Relaxed surfaces of NaBi3Se5 (C2/m)

Miller indices refer to the conventional cell with roughly a = 14.2 Å, b = 4.2 Å, c = 17.7 Å, beta = 95.8°. A slab's termination, or an adsorbate's site, needn't be the most stable one. Unless it was free, the lattice is the bulk crystal's, which may come from another functional.

A (31-4) slab (48 Bi, 16 Na and 80 Se atoms), relaxed in r2SCAN+rVV10:
144
Lattice="18.7639 0 0 -2.9388 20.7504 0 0 0 25.233" pbc="T T F"
Na -0.847 12.417 7.578
Se 11.248 12.031 7.719
Se 1.935 12.089 7.651
Se 6.543 4.019 7.99
Se 15.936 3.977 7.992
Se 7.704 0.083 8.066
Se 17.067 0.063 8.08
Bi 4.576 10.676 8.143
Bi 13.757 10.812 8.136
Se 7.289 9.863 8.284
Se 16.718 9.952 8.252
Bi 0.982 0.15 8.587
Bi 10.369 0.164 8.586
Se 0.87 2.777 8.643
Se 10.255 2.793 8.643
Na 3.678 3.667 8.589
Na 13.064 3.652 8.587
Bi 0.932 8.997 8.615
Bi 10.28 9.003 8.609
Se 9.524 6.445 8.853
Se 0.156 6.452 8.861
Se 3.636 8.322 8.915
Se 12.972 8.378 8.864
Se 1.093 19.245 8.905
Se 10.468 19.221 8.946
Bi 3.97 18.405 9.129
Bi 13.281 18.411 9.167
Se 6.621 17.389 9.288
Se 15.99 17.386 9.379
Bi 16.228 6.31 9.627
Bi 6.843 6.357 9.632
Bi 0.244 16.528 9.633
Bi 9.587 16.484 9.687
Na 5.661 14.671 9.849
Se 2.78 15.515 9.765
Se 12.139 15.493 9.793
Bi 7.553 2.491 9.886
Bi 16.935 2.453 9.899
Na 14.99 14.696 10.031
Se -0.912 13.809 10.122
Bi 1.803 12.744 10.223
Bi 11.129 12.733 10.285
Se 8.487 13.8 10.287
Se 4.672 11.967 10.527
Se 4.756 1.923 10.637
Se 14.134 1.915 10.639
Se 14.061 11.952 10.572
Se 13.347 5.532 10.831
Bi 7.48 10.692 10.826
Bi 16.86 10.706 10.832
Se 3.962 5.515 10.86
Na 1.065 5.013 11.136
Na 10.44 5.034 11.122
Se 0.868 10.036 11.133
Se 10.213 10.006 11.148
Se 1.142 0.078 11.334
Se 10.524 0.078 11.34
Bi 1.113 20.232 11.444
Bi 10.465 20.237 11.478
Se 7.571 4.741 11.707
Se 16.961 4.726 11.703
Se 3.881 19.079 11.737
Se 13.258 19.081 11.77
Se 6.71 8.337 11.927
Se 16.088 8.336 11.877
Bi 6.695 18.209 12.008
Bi 16.078 18.22 12.006
Se 0.056 17.195 12.257
Se 9.427 17.215 12.307
Bi 3.925 7.946 12.365
Bi 13.294 7.956 12.353
Na 2.912 16.31 12.603
Na 12.275 16.313 12.63
Bi 4.831 3.917 12.88
Bi 14.2 3.927 12.868
Se 5.759 15.409 12.926
Se 15.131 15.428 12.976
Bi -0.891 14.403 13.227
Bi 8.491 14.415 13.225
Se 11.415 3.535 13.306
Se 2.037 3.537 13.356
Se 1.164 7.147 13.53
Se 10.555 7.132 13.526
Se 1.929 13.542 13.463
Se 11.306 13.544 13.496
Bi 4.722 12.386 13.755
Bi 14.074 12.391 13.789
Se 7.602 11.795 13.893
Se 16.984 11.795 13.898
Se 17.258 1.837 14.1
Se 7.912 1.866 14.085
Na 7.685 6.838 14.111
Na 17.06 6.86 14.097
Bi 1.266 1.167 14.401
Bi 10.645 1.181 14.407
Se 4.778 6.341 14.402
Se 14.163 6.357 14.373
Se 13.37 9.95 14.596
Se 3.992 9.958 14.594
Se 1.125 20.671 14.66
Se 10.515 20.656 14.706
Se 6.7 18.823 14.946
Bi 4.058 19.891 14.948
Bi 13.383 19.879 15.01
Se -2.665 18.815 15.111
Na 0.197 17.927 15.202
Bi 1.19 9.42 15.334
Bi 10.572 9.382 15.347
Se 3.048 17.13 15.44
Na 9.525 17.952 15.384
Bi 5.6 16.14 15.546
Se 12.406 17.108 15.468
Bi 11.282 5.516 15.601
Bi 1.897 5.563 15.606
Bi 14.943 16.095 15.6
Se -0.803 15.237 15.854
Se 8.565 15.235 15.945
Bi 1.905 14.213 16.066
Bi 11.216 14.218 16.104
Se 14.49 3.551 16.318
Se 4.719 13.402 16.287
Se 14.093 13.378 16.328
Se 5.153 3.494 16.369
Se 8.602 5.427 16.38
Se 17.97 5.421 16.372
Bi 7.846 2.87 16.624
Bi 17.194 2.876 16.618
Na 5.062 8.221 16.646
Na 14.447 8.206 16.644
Se 7.87 9.08 16.589
Se 17.256 9.096 16.59
Bi -1.62 11.723 16.646
Bi 7.756 11.709 16.647
Se 10.837 2.01 16.948
Se 1.407 1.921 16.981
Bi 4.368 1.061 17.097
Bi 13.55 1.197 17.09
Se 2.19 7.896 17.241
Se 11.583 7.854 17.243
Se 1.058 11.81 17.153
Se 10.421 11.79 17.167
Se 3.938 20.592 17.513
Se 13.252 20.534 17.582
Na -2.731 20.206 17.655

A (51-3) slab (30 Bi, 10 Na and 50 Se atoms), relaxed in r2SCAN+rVV10 with the first 33 atoms held:
90
Lattice="12.5446 0 0 1.257 18.2653 0 0 0 25.8908" pbc="T T F"
Se 11.15 14.172 10.916
Bi 12.461 7.555 11.176
Se 13.154 10.56 11.29
Bi 1.375 13.582 11.513
Se 1.995 16.258 11.62
Se 7.477 18.259 11.701
Se 2.722 6.954 11.834
Bi 4.793 16.959 11.845
Na 9.09 0.712 12.033
Na 3.446 9.845 12.033
Bi 2.099 2.731 12.22
Se 4.169 12.736 12.232
Se 11.959 1.431 12.365
Se 4.897 3.432 12.445
Bi 5.517 6.108 12.552
Se 6.283 9.13 12.775
Bi 6.976 12.135 12.89
Se 8.286 5.518 13.149
Se 7.695 14.884 13.128
Bi 9.006 8.267 13.387
Se 9.699 11.272 13.502
Bi 10.464 14.294 13.725
Se 11.085 16.97 13.832
Se 2.765 0.706 13.913
Se 11.812 7.666 14.046
Bi 1.338 17.672 14.057
Na 5.635 1.425 14.245
Na 12.535 10.557 14.245
Bi 11.189 3.443 14.432
Se 13.259 13.448 14.444
Se 8.504 2.143 14.576
Se 1.442 4.145 14.657
Bi 2.062 6.821 14.764
Se 9.789 5.433 7.497
Na 10.525 8.307 7.69
Na 4.737 17.632 7.727
Se 6.194 0.225 7.764
Se 11.086 11.201 7.85
Se 11.88 1.961 7.879
Bi 9.157 1.563 7.986
Bi 12.299 4.59 8.279
Se 0.692 7.668 8.516
Bi 1.165 10.641 8.622
Se 2.007 13.423 8.84
Se 2.87 3.977 8.951
Bi 3.437 6.537 9.179
Se 4.104 9.941 9.152
Se 10.876 17.565 9.251
Bi 4.659 12.585 9.519
Se 5.423 15.557 9.466
Bi 8.108 16.617 9.552
Se 6.212 6.356 9.766
Na 6.839 9.23 9.758
Na 12.334 0.008 9.862
Bi 5.374 2.117 9.961
Se 2.805 0.72 10.187
Bi 8.953 5.486 10.169
Se 7.592 12.081 10.156
Se 8.27 2.782 10.27
Bi 10.344 11.476 10.503
Se 9.74 8.417 10.556
Se 11.742 4.796 10.969
Se 2.763 9.888 14.999
Bi 3.625 12.877 15.29
Se 4.265 15.639 15.312
Se 4.768 6.305 15.429
Bi 5.717 8.925 15.47
Bi 7.213 14.858 15.837
Se 6.221 12.031 15.892
Se 7.714 17.656 16.027
Se 11.881 1.437 16.104
Se 8.307 8.353 16.231
Bi 9.302 0.164 16.322
Na 9.123 11.238 16.375
Na 2.225 2.134 16.504
Bi 7.774 3.956 16.536
Se 9.785 14.128 16.642
Bi 11.132 7.373 16.698
Se 5.033 2.985 16.818
Se 10.621 4.736 16.957
Bi 12.678 13.657 17.088
Se 11.965 10.575 17.212
Se 1.284 6.966 17.44
Se 13.398 16.35 17.373
Bi 1.888 9.807 17.568
Se 2.746 12.732 17.886
Bi 3.449 15.997 17.906
Bi 5.672 0.849 18.204
Se 8.432 2.114 18.359
Se 2.871 0.231 18.462

A (11-3) slab (24 Bi, 8 Na and 40 Se atoms), relaxed in r2SCAN+rVV10:
72
Lattice="7.304 0 0 2.159 20.846 0 0 0 30.9083" pbc="T T F"
Se 8.206 16.183 7.447
Se 2.721 19.396 8.536
Bi 7.006 14.06 8.557
Se 1.432 1.875 8.877
Se 4.678 15.18 9.337
Bi 2.073 17.078 9.674
Se 5.931 11.12 9.759
Na 6.128 1.966 10.211
Bi 2.371 3.964 10.416
Na 3.527 12.655 10.418
Bi 4.16 20.595 10.459
Se 7.07 18.25 10.804
Se 8.253 14.188 10.974
Bi 4.594 8.826 11.08
Se 2.334 10.158 11.632
Bi 5.857 15.934 11.772
Se 3.75 2.313 11.923
Se 3.651 6.342 12.055
Se 7.289 0.366 12.207
Se 7.581 4.033 12.177
Bi 6.972 11.733 12.15
Se 3.583 17.387 12.602
Se 4.779 13.239 13.081
Se 5.881 9.328 13.412
Bi 8.335 18.88 13.377
Na 4.894 4.439 13.708
Bi 1.433 6.583 13.686
Na 2.32 14.914 13.74
Bi 1.405 2.24 13.952
Se 6.044 20.366 14.099
Bi 3.434 10.811 14.232
Se 7.138 16.411 14.544
Se 8.478 12.435 14.925
Bi 4.827 18.037 15.125
Se 2.413 4.656 15.301
Se 6.259 2.545 15.352
Se 6.261 6.354 15.607
Se 2.415 8.465 15.557
Bi 6.006 13.819 15.783
Se 2.355 19.421 15.984
Se 3.695 15.445 16.364
Bi 5.24 0.199 16.676
Se 4.789 11.49 16.809
Bi 7.269 8.77 16.956
Bi 7.241 4.427 17.222
Na 3.781 6.571 17.201
Na 8.513 16.942 17.168
Se 2.794 1.682 17.496
Bi 2.498 12.976 17.532
Se 6.054 18.617 17.827
Se 7.25 14.469 18.306
Se 1.093 6.977 18.731
Se 1.385 10.644 18.701
Bi 3.861 20.123 18.758
Se 5.023 4.668 18.853
Se 4.924 8.697 18.986
Bi 4.976 15.922 19.136
Se 6.34 0.852 19.276
Bi 4.08 2.184 19.828
Se 2.58 17.668 19.934
Se 3.763 13.606 20.104
Bi 6.673 11.261 20.45
Bi 6.303 7.046 20.493
Na 7.306 19.201 20.49
Na 2.546 9.044 20.697
Se 4.902 20.736 21.149
Bi 8.76 14.778 21.235
Se 6.155 16.676 21.571
Se 7.242 9.135 22.031
Se 8.112 12.46 22.372
Bi 3.828 17.796 22.351
Se 2.627 15.673 23.461

A (310) slab (24 Bi, 8 Na and 40 Se atoms), relaxed in r2SCAN+rVV10 with the first 24 atoms held:
72
Lattice="9.3819 0 0 -1.2337 17.4206 0 0 0 28.1289" pbc="T T F"
Se 3.64 5.785 11.753
Se 6.363 14.711 11.956
Bi 0.812 6.54 12.068
Se 7.476 7.524 12.497
Na 4.607 8.416 12.784
Se 1.738 9.308 13.071
Bi 8.403 10.291 13.5
Se 2.852 2.121 13.612
Se 5.575 11.047 13.815
Bi 0.035 1.505 13.85
Se 6.751 0.201 14.18
Se 6.46 3.86 14.152
Bi 2.762 12.052 14.16
Na 2.605 17.028 14.334
Bi 3.681 4.583 14.509
Se -0.017 12.776 14.517
Se -0.308 16.435 14.488
Bi 6.408 15.13 14.819
Se 0.868 5.589 14.854
Se 3.591 14.515 15.057
Bi 7.422 6.344 15.169
Se 4.705 7.328 15.598
Na 1.836 8.22 15.885
Se 8.349 9.111 16.172
Se 8.586 2.416 7.382
Bi 5.89 1.963 7.827
Se 2.867 0.678 7.933
Se 5.257 16.831 7.984
Na -1.215 17.145 8.137
Se 2.641 4.128 8.212
Bi -0.019 4.741 8.402
Se 6.348 5.939 8.705
Bi 2.468 15.709 8.784
Se -0.09 14.585 8.927
Bi 3.656 6.523 9.11
Se 0.844 7.712 9.575
Na 7.354 8.573 9.705
Se 4.486 9.547 10.053
Se 5.653 2.317 10.539
Bi 1.933 10.365 10.532
Bi 2.739 1.744 10.565
Se 8.281 11.184 10.812
Na 5.453 17.136 10.88
Se 0.165 0.389 11.06
Se -0.144 4.037 11.068
Bi 5.688 12.034 11.24
Bi 6.493 4.867 11.32
Se 2.525 16.677 11.338
Se 2.769 12.921 11.578
Bi -0.244 15.226 11.582
Se 0.032 1.984 16.696
Bi 5.766 10.033 16.707
Bi 6.507 1.051 16.822
Se 2.834 10.811 16.987
Se 3.699 3.723 17.148
Bi 0.673 4.519 17.4
Bi 0.071 11.952 17.398
Na -0.144 16.818 17.371
Se 2.762 17.351 17.468
Se 6.615 12.608 17.597
Se 6.338 16.165 17.617
Bi 3.441 14.77 17.811
Se 7.524 5.471 17.912
Bi 4.457 6.165 18.09
Se 0.789 14.341 18.412
Se 2.018 7.167 18.667
Na 8.55 8.033 18.948
Se 5.779 9.105 19.346
Bi 2.651 10.041 19.603
Se 0.072 10.626 19.969
Bi 6.257 11.691 20.152
Se 3.78 12.491 20.496

A (312) slab (24 Bi, 8 Na and 40 Se atoms), relaxed in r2SCAN+rVV10 with the first 25 atoms held:
72
Lattice="9.3819 0 0 4.3098 18.8619 0 0 0 27.0896" pbc="T T F"
Se 9.182 10.491 11.548
Bi 7.239 15.425 11.744
Se 8.165 6.486 11.906
Na 6.313 11.238 12.113
Se 4.46 15.991 12.319
Bi 5.386 7.052 12.482
Se 3.444 11.986 12.677
Se 2.573 7.888 13.138
Bi 10.108 12.774 13.406
Se 8.068 17.456 13.401
Bi 10.885 18.115 13.378
Se 9.241 0.594 13.495
Na 2.772 1.205 13.545
Se 5.685 1.816 13.594
Bi 8.35 3.157 13.711
Se 1.785 3.816 13.688
Bi 9.127 8.498 13.684
Se 7.28 13.384 13.952
Se 6.41 9.286 14.412
Bi 4.467 14.22 14.608
Se 5.393 5.281 14.77
Na 3.541 10.033 14.977
Se 11.07 14.786 15.183
Bi 2.614 5.847 15.345
Se 10.054 10.781 15.541
Se 5.37 3.134 7.474
Se 8.124 10.281 7.474
Se 9.432 0.694 7.672
Na 8.292 3.377 7.721
Se 7.477 6.164 7.788
Bi 2.618 1.854 7.877
Se 1.725 4.368 7.859
Bi 4.835 5.631 8.12
Bi 5.626 10.871 8.155
Se 11.895 11.675 8.743
Se 10.956 7.556 9.055
Bi 9.862 16.635 9.139
Na 9.118 12.347 9.196
Bi 8.29 8.187 9.387
Se 7.317 17.138 9.466
Se 6.212 13.019 9.721
Se 5.316 9.06 10.169
Na 5.578 2.464 10.307
Bi 9.421 0.56 10.38
Bi 3.553 13.605 10.472
Se 10.862 18.691 10.502
Se 2.633 1.982 10.618
Bi 2.453 9.611 10.644
Se 8.422 3.083 10.743
Bi 1.611 4.648 10.683
Se 4.528 5.028 10.807
Se 10.039 14.592 10.942
Bi 7.902 16.578 16.024
Se 9.177 6.664 16.141
Se 10.819 18.114 16.306
Na 4.325 18.81 16.327
Bi 5.311 1.621 16.354
Se 5.258 16.099 16.429
Bi 7.226 11.627 16.47
Se 2.925 0.296 16.605
Se 8.327 2.632 16.603
Bi 6.297 7.61 16.593
Se 4.483 12.142 16.928
Se 3.634 8.223 17.395
Bi 10.712 12.788 17.44
Se 2.619 4.146 17.578
Bi 9.444 4.604 17.941
Na 10.085 8.828 17.892
Se 8.234 13.613 18.053
Se 7.303 9.568 18.342
Bi 4.22 10.349 18.943
Se 11.049 10.965 19.534

A (314) slab (30 Bi, 10 Na and 50 Se atoms), relaxed in r2SCAN+rVV10 with the first 41 atoms held:
90
Lattice="9.3819 0 0 0.4714 22.0294 0 0 0 29.2956" pbc="T T F"
Se 7.329 8.208 11.787
Se 6.213 19.287 12.077
Na 2.474 15.785 12.196
Se 8.117 12.283 12.314
Se 6.53 1.332 12.604
Bi 9.347 1.975 12.753
Se 8.987 16.36 12.935
Bi 3.401 19.923 12.928
Bi 5.289 12.73 13
Se 2.631 3.239 13.215
Se 1.555 9.341 13.213
Na 5.544 3.816 13.422
Se 8.457 4.393 13.628
Se 0.622 20.32 13.631
Bi 6.27 16.932 13.844
Bi 8.158 9.738 13.915
Se 2.571 13.302 13.908
Bi 1.74 5.657 14.09
Se 4.557 6.3 14.239
Se 3.442 17.379 14.529
Na 9.084 13.877 14.648
Se 5.345 10.375 14.766
Se 4.23 21.454 15.056
Bi 6.575 0.067 15.206
Se 6.215 14.452 15.387
Bi 0.629 18.015 15.38
Bi 2.517 10.822 15.452
Se 9.241 1.331 15.667
Se 8.165 7.433 15.665
Na 2.772 1.908 15.874
Se 5.685 2.485 16.081
Se 7.232 18.412 16.083
Bi 3.498 15.023 16.296
Bi 5.386 7.83 16.367
Se 9.182 11.394 16.36
Bi 8.35 3.749 16.542
Se 1.785 4.392 16.691
Se 0.67 15.47 16.981
Na 6.313 11.969 17.1
Se 2.573 8.467 17.218
Se 1.458 19.545 17.508
Se 2.759 4.889 7.627
Se 4.312 16.013 7.563
Bi 5.289 5.966 8.098
Se 8.13 7.27 8.11
Se 7.173 13.161 8.266
Bi 1.742 16.47 8.314
Na 1.637 7.435 8.39
Se 4.476 8.419 8.776
Bi 4.671 13.696 8.997
Se 8.094 17.129 9.067
Se 0.874 10.11 9.242
Bi 7.542 9.5 9.356
Na 5.315 17.64 9.722
Se 1.484 14.23 9.782
Se 9.324 2.929 10.066
Bi 2.467 3.919 10.182
Bi 8.126 14.633 10.354
Se 2.381 18.146 10.352
Se 5.435 5.264 10.736
Na 8.362 5.63 10.678
Bi 6.06 21.713 10.763
Se 4.349 11.152 10.938
Se 3.044 0.087 11.152
Se 1.793 6.385 11.223
Se 5.221 15.122 11.343
Bi 9.124 18.552 11.274
Bi 1.586 11.493 11.374
Bi 4.415 7.697 11.538
Bi 4.07 20.201 17.528
Bi 7.034 16.034 17.598
Bi 9.072 9.207 18.025
Se 3.596 12.647 17.97
Se 7.106 21.36 18.021
Se 5.233 5.647 18.198
Na 0.075 0.208 18.383
Se 4.53 16.598 18.42
Se 2.966 0.467 18.628
Bi 2.679 6.057 18.556
Bi 5.796 1.757 18.754
Bi 0.694 13.135 18.93
Se 6.423 9.649 18.952
Se 8.293 2.835 19.186
Se 7.336 13.61 19.517
Na 3.495 10.106 19.573
Se 0.712 10.619 20.212
Bi 4.111 14.056 20.318
Bi 7.072 11.323 20.965
Se 1.611 14.506 21.07
Se 4.517 11.732 21.744

A (110) slab (36 Bi, 12 Na and 60 Se atoms), relaxed in r2SCAN+rVV10:
108
Lattice="14.6079 0 0 -1.5847 17.3922 0 0 0 26.7885" pbc="T T F"
Na 0.009 9.132 7.589
Se 2.649 0.598 7.804
Se 9.939 0.593 7.806
Se 1.245 11.642 7.935
Se 8.612 11.607 7.898
Se 2.208 4.14 8.201
Se 9.512 4.139 8.205
Se 5.951 2.538 8.613
Se 13.24 2.537 8.606
Bi 1.942 15.611 8.619
Bi 9.223 15.59 8.616
Bi 3.417 6.542 8.689
Bi 10.663 6.557 8.702
Se 4.747 9.655 8.779
Se 12.11 9.673 8.788
Bi 6.316 12.094 9.234
Na 0.1 0.218 9.33
Na 7.407 0.2 9.345
Bi -1.022 12.175 9.379
Bi -0.12 4.706 9.582
Bi 7.187 4.73 9.567
Se 1.249 7.705 9.841
Se 6.886 14.933 9.77
Se -0.408 14.964 9.772
Se 8.558 7.718 9.944
Bi 10.943 1.949 10.024
Bi 3.659 1.968 10.025
Bi 2.624 10.646 10.149
Bi 9.851 10.677 10.114
Se 3.18 16.818 10.683
Se 10.487 16.807 10.672
Se 3.621 13.166 10.814
Se 10.9 13.17 10.84
Se 4.643 5.972 10.974
Se 11.973 5.987 10.951
Na 5.893 8.659 11.284
Na 13.171 8.667 11.348
Se 7.203 11.337 11.702
Se -0.128 11.329 11.824
Se 1.354 0.53 12.005
Se 8.662 0.54 12.003
Se 8.259 4.128 12.01
Se 0.92 4.13 12.054
Bi 8.12 15.479 12.436
Bi 2.126 6.766 12.506
Bi 9.447 6.809 12.471
Bi 0.819 15.473 12.469
Se 4.84 2.367 12.909
Se 12.136 2.369 12.924
Se 3.456 9.436 12.938
Se 10.769 9.438 12.987
Bi 4.797 12.391 13.137
Bi 12.042 12.386 13.19
Na 4.541 17.29 13.399
Na 11.828 17.279 13.39
Bi 5.912 4.79 13.598
Bi 13.157 4.785 13.651
Se 7.185 7.738 13.802
Se -0.11 7.74 13.85
Se 5.818 14.807 13.864
Se 13.114 14.809 13.88
Bi 2.526 1.703 14.319
Bi 1.22 10.41 14.282
Bi 8.506 10.366 14.317
Bi 9.834 1.697 14.353
Se 2.425 13.046 14.735
Se 9.694 13.048 14.779
Se 1.992 16.646 14.784
Se 9.291 16.636 14.785
Se 3.474 5.847 14.965
Se 10.751 5.839 15.087
Na 4.783 8.509 15.441
Na 12.061 8.516 15.504
Se 5.981 11.189 15.838
Se 13.311 11.204 15.815
Se 7.054 4.006 15.948
Se -0.275 4.01 15.975
Se 0.165 0.358 16.106
Se 7.467 0.369 16.117
Bi 0.722 6.53 16.64
Bi 8.103 6.498 16.675
Se 9.395 9.458 16.845
Bi -0.313 15.208 16.764
Bi 7.011 15.227 16.764
Se 2.096 9.471 16.948
Se 3.754 2.212 17.016
Se 11.067 2.243 17.018
Bi 10.766 12.446 17.221
Bi 3.466 12.47 17.207
Bi 4.368 5.001 17.409
Na 10.547 16.976 17.443
Na 3.246 16.958 17.459
Bi 11.638 5.082 17.554
Se 5.844 7.503 18.001
Se 13.207 7.521 18.01
Bi -0.071 10.634 18.1
Bi 7.291 10.619 18.086
Bi 1.404 1.565 18.169
Bi 8.731 1.586 18.173
Se 4.713 14.639 18.182
Se 12.003 14.638 18.176
Se 1.137 13.036 18.588
Se 8.442 13.037 18.584
Se 2.101 5.534 18.854
Se 9.341 5.569 18.89
Se 0.697 16.578 18.984
Se 8.015 16.583 18.982
Na 3.337 8.044 19.199
